Relaxed structures from a DFT study of the reaction O-SiH3* + NH2 → O-SiH2* + NH3 (hydrogen abstraction by a radical; following O-H* + SiH3(NiPr2) → O-SiH3* + HNiPr2; the grafted Si is bonded to one O of the surface) on α-cristobalite SiO2(101) with 4.9 single silanols per nm²

They can include metastable forms, forms that only their symmetry keeps from distorting, and reference structures, such as a clean host or a free molecule. Many lattices were held, and may come from another functional. Learned potentials proposed many of the starting structures, and made any amorphous part.

A slab (20 H, 1 N, 64 O and 33 Si atoms, net moment 1 μB), relaxed in r2SCAN+rVV10 with the first 40 atoms held:
118
Lattice="12.8567 0 0 -2.0524 12.6918 0 0 0 25" pbc="T T F"
H 7.08 2.814 6
H 3.353 5.987 6
H -0.375 9.16 6
H 8.755 12.333 6
H 1.73 0.184 6.474
H 10.859 3.357 6.474
H 7.132 6.53 6.474
H 3.405 9.703 6.474
O 5.86 1.102 7.332
O 2.133 4.275 7.332
O 11.262 7.448 7.332
O 7.535 10.621 7.332
Si 6.589 2.542 7.355
Si 2.862 5.715 7.355
Si -0.866 8.888 7.355
Si 8.264 12.061 7.355
Si 2.254 0.294 7.843
O 9.266 0.518 7.774
Si 11.383 3.467 7.843
O 5.539 3.691 7.774
Si 7.656 6.64 7.843
O 1.812 6.864 7.774
Si 3.929 9.813 7.843
O 10.942 10.037 7.774
O 0 2.816 7.898
O 9.129 5.989 7.898
O 5.402 9.162 7.898
O 1.675 12.335 7.898
Si 5.232 0.017 8.345
O 2.383 1.84 8.29
Si 1.505 3.19 8.345
O 11.512 5.013 8.29
Si 10.634 6.363 8.345
O 7.785 8.186 8.29
Si 6.907 9.536 8.345
O 4.058 11.358 8.29
O 7.806 2.577 8.414
O 4.078 5.75 8.414
O 0.351 8.923 8.414
O 9.48 12.096 8.414
Si 5.379 4.891 8.848
Si 10.777 11.239 8.848
Si 9.108 1.721 8.853
O 10.409 2.678 8.864
O 6.679 5.85 8.866
Si 1.651 8.065 8.855
O 2.953 9.021 8.866
O -0.773 12.189 8.869
O 5.243 0.643 9.834
O 1.536 3.835 9.823
O 10.673 7.019 9.816
O 6.903 10.165 9.835
O 5.199 4.281 10.333
O 10.537 10.666 10.339
O 8.94 1.153 10.354
O 1.46 7.49 10.355
O 0.114 2.139 11.231
O 9.193 5.35 11.192
Si 9.988 6.759 11.246
Si 4.603 0.418 11.297
Si 0.87 3.572 11.262
O 5.426 8.572 11.311
Si 6.245 9.97 11.297
O 1.763 11.691 11.298
O 3.583 1.631 11.63
O -0.169 4.764 11.595
O 8.966 7.963 11.581
O 5.282 11.209 11.652
Si 9.426 1.385 11.883
Si 5.687 4.53 11.857
Si 1.927 7.682 11.896
Si 11.062 10.848 11.857
O -0.328 10.198 12.004
O 10.893 0.758 12.139
O 7.156 3.92 12.128
O 3.394 7.06 12.143
O 9.563 2.958 12.238
O 5.804 6.107 12.163
Si 8.701 4.316 12.347
O 2.038 9.242 12.298
O -1.652 12.404 12.267
O 5.763 0.465 12.416
Si 12.446 1.106 12.374
O 2.023 3.609 12.396
O 11.137 6.761 12.385
Si 4.938 7.454 12.385
O 7.434 9.952 12.402
Si 1.191 10.614 12.364
Si -0.4 5.891 12.738
Si 8.752 9.082 12.729
O 8.369 0.649 12.847
Si 3.364 2.777 12.756
O 4.635 3.774 12.827
O 0.869 6.887 12.833
O 10.03 10.066 12.834
Si 5.048 12.328 12.817
O -0.168 1.792 13.835
O 8.933 5.031 13.799
O 1.284 11.272 13.826
O 5.161 7.992 13.903
H 9.841 4.977 14.135
H 0.741 1.75 14.168
O 3.02 2.124 14.208
O -0.76 5.167 14.154
H 8.74 7.428 14.243
H 6.089 8.093 14.155
O 8.436 8.341 14.155
H -0.392 4.287 14.303
O 4.753 11.701 14.259
H 3.669 1.54 14.618
H 5.412 11.158 14.761
Si 1.712 11.312 15.401
H 7.313 9.666 15.59
N 6.374 10.061 15.72
H 2.664 10.236 15.739
H 2.307 12.641 15.688
H 0.481 11.171 16.215
H 5.908 9.451 16.399

A slab (20 H, 1 N, 64 O and 33 Si atoms, net moment 1 μB), relaxed in r2SCAN+rVV10 with the first 40 atoms held:
118
Lattice="12.8567 0 0 -2.0524 12.6918 0 0 0 25" pbc="T T F"
H 7.08 2.814 6
H 3.353 5.987 6
H -0.375 9.16 6
H 8.755 12.333 6
H 1.73 0.184 6.474
H 10.859 3.357 6.474
H 7.132 6.53 6.474
H 3.405 9.703 6.474
O 5.86 1.102 7.332
O 2.133 4.275 7.332
O 11.262 7.448 7.332
O 7.535 10.621 7.332
Si 6.589 2.542 7.355
Si 2.862 5.715 7.355
Si -0.866 8.888 7.355
Si 8.264 12.061 7.355
Si 2.254 0.294 7.843
O 9.266 0.518 7.774
Si 11.383 3.467 7.843
O 5.539 3.691 7.774
Si 7.656 6.64 7.843
O 1.812 6.864 7.774
Si 3.929 9.813 7.843
O 10.942 10.037 7.774
O 0 2.816 7.898
O 9.129 5.989 7.898
O 5.402 9.162 7.898
O 1.675 12.335 7.898
Si 5.232 0.017 8.345
O 2.383 1.84 8.29
Si 1.505 3.19 8.345
O 11.512 5.013 8.29
Si 10.634 6.363 8.345
O 7.785 8.186 8.29
Si 6.907 9.536 8.345
O 4.058 11.358 8.29
O 7.806 2.577 8.414
O 4.078 5.75 8.414
O 0.351 8.923 8.414
O 9.48 12.096 8.414
Si 5.379 4.89 8.847
Si 10.774 11.238 8.848
Si 9.109 1.721 8.851
O 10.409 2.679 8.863
O 6.678 5.85 8.866
Si 1.652 8.066 8.856
O 2.953 9.022 8.867
O -0.772 12.186 8.87
O 5.251 0.625 9.843
O 1.54 3.83 9.824
O 10.682 7.018 9.816
O 6.89 10.181 9.829
O 8.943 1.15 10.348
O 5.196 4.27 10.327
O 10.515 10.664 10.335
O 1.472 7.501 10.363
O 0.139 2.111 11.23
O 9.214 5.34 11.187
Si 10.003 6.751 11.248
Si 4.626 0.39 11.312
Si 0.884 3.549 11.265
O 5.455 8.554 11.294
Si 6.254 9.969 11.298
O 1.777 11.664 11.307
O 3.599 1.6 11.642
O -0.16 4.734 11.608
O 8.981 7.949 11.587
O 5.268 11.178 11.693
Si 5.704 4.507 11.845
Si 9.434 1.377 11.876
Si 1.94 7.673 11.905
Si 11.044 10.824 11.853
O -0.343 10.165 11.967
O 10.901 0.743 12.119
O 7.175 3.899 12.098
O 9.589 2.95 12.229
O 5.819 6.085 12.15
O 3.416 7.072 12.153
Si 8.717 4.302 12.336
O 2.025 9.231 12.343
Si 1.164 10.595 12.35
O -1.647 12.378 12.273
O 5.77 0.42 12.445
Si 12.452 1.084 12.369
O 2.044 3.586 12.393
O 11.16 6.747 12.38
Si 4.973 7.44 12.367
O 7.455 9.95 12.382
Si -0.387 5.869 12.742
Si 8.747 9.06 12.743
O 8.37 0.659 12.833
Si 3.384 2.757 12.755
O 4.658 3.751 12.822
O 0.893 6.856 12.834
O 10.037 10.037 12.845
Si 5.077 12.307 12.864
O -0.171 1.774 13.831
O 8.925 5.016 13.791
O 1.217 11.275 13.822
O 5.213 7.976 13.885
H 9.825 4.962 14.147
H 6.133 8.15 14.137
O 8.391 8.312 14.148
H 0.732 1.732 14.176
O 3.044 2.116 14.215
O -0.745 5.156 14.164
H 8.689 7.397 14.241
H -0.395 4.269 14.309
O 5.004 11.741 14.345
H 3.719 1.578 14.64
H 4.377 11.057 14.735
H 4 8.994 15.107
H -1.018 11.496 15.08
Si 0.447 11.318 15.267
N 3.646 9.813 15.599
H 2.641 9.702 15.701
H 1.024 12.441 16.053
H 4.042 9.797 16.533

A slab (17 H, 64 O and 33 Si atoms, net moment 1 μB), relaxed in r2SCAN+rVV10 with the first 40 atoms held:
114
Lattice="12.8567 0 0 -2.0524 12.6918 0 0 0 25" pbc="T T F"
H 7.08 2.814 6
H 3.353 5.987 6
H -0.375 9.16 6
H 8.755 12.333 6
H 1.73 0.184 6.474
H 10.859 3.357 6.474
H 7.132 6.53 6.474
H 3.405 9.703 6.474
O 5.86 1.102 7.332
O 2.133 4.275 7.332
O 11.262 7.448 7.332
O 7.535 10.621 7.332
Si 6.589 2.542 7.355
Si 2.862 5.715 7.355
Si -0.866 8.888 7.355
Si 8.264 12.061 7.355
Si 2.254 0.294 7.843
O 9.266 0.518 7.774
Si 11.383 3.467 7.843
O 5.539 3.691 7.774
Si 7.656 6.64 7.843
O 1.812 6.864 7.774
Si 3.929 9.813 7.843
O 10.942 10.037 7.774
O 0 2.816 7.898
O 9.129 5.989 7.898
O 5.402 9.162 7.898
O 1.675 12.335 7.898
Si 5.232 0.017 8.345
O 2.383 1.84 8.29
Si 1.505 3.19 8.345
O 11.512 5.013 8.29
Si 10.634 6.363 8.345
O 7.785 8.186 8.29
Si 6.907 9.536 8.345
O 4.058 11.358 8.29
O 7.806 2.577 8.414
O 4.078 5.75 8.414
O 0.351 8.923 8.414
O 9.48 12.096 8.414
Si 10.775 11.238 8.849
Si 9.108 1.72 8.853
O 10.409 2.676 8.865
Si 5.38 4.894 8.852
O 6.682 5.849 8.865
Si 1.651 8.065 8.854
O 2.953 9.021 8.867
O -0.772 12.187 8.869
O 5.244 0.626 9.844
O 1.534 3.822 9.828
O 10.673 7.014 9.818
O 6.928 10.184 9.82
O 10.527 10.663 10.338
O 8.926 1.151 10.353
O 5.197 4.326 10.354
O 1.455 7.489 10.352
O 0.115 2.119 11.24
O 9.224 5.326 11.205
O 5.461 8.522 11.22
Si 4.611 0.395 11.312
Si 0.872 3.552 11.269
Si 9.998 6.748 11.253
Si 6.257 9.934 11.262
O 1.744 11.683 11.307
O -0.163 4.745 11.608
O 8.967 7.941 11.589
O 5.249 11.143 11.61
O 3.611 1.619 11.655
Si 9.412 1.362 11.885
Si 5.69 4.552 11.882
Si 1.929 7.678 11.89
Si 11.034 10.828 11.863
O -0.354 10.175 12.01
O 10.882 0.737 12.121
O 7.159 3.935 12.128
O 3.409 7.081 12.121
O 9.542 2.928 12.265
O 5.803 6.118 12.258
O 2.027 9.24 12.296
O -1.665 12.383 12.28
O 5.773 0.399 12.435
Si 12.432 1.086 12.377
O 2.03 3.583 12.399
Si 8.708 4.305 12.362
O 11.157 6.76 12.382
Si 4.949 7.485 12.364
O 7.423 9.932 12.382
Si 1.163 10.6 12.359
Si -0.39 5.881 12.743
Si 8.728 9.053 12.745
O 8.356 0.6 12.833
Si 3.377 2.772 12.771
O 4.641 3.775 12.839
O 0.889 6.868 12.831
O 10.008 10.043 12.839
Si 5.066 12.251 12.788
O -0.203 1.774 13.839
O 8.935 5.02 13.812
O 5.142 8.186 13.823
O 1.285 11.251 13.832
O 8.371 8.312 14.15
H 0.68 1.681 14.222
O 3.046 2.131 14.231
H 9.839 4.97 14.159
O -0.754 5.17 14.164
H 6.047 8.195 14.169
O 4.93 11.545 14.234
H -0.375 4.299 14.333
H 8.687 7.407 14.266
H 4.807 10.589 14.257
H 3.748 1.673 14.704
H -0.764 11.948 15.198
Si 0.613 11.391 15.32
H 1.474 12.315 16.108
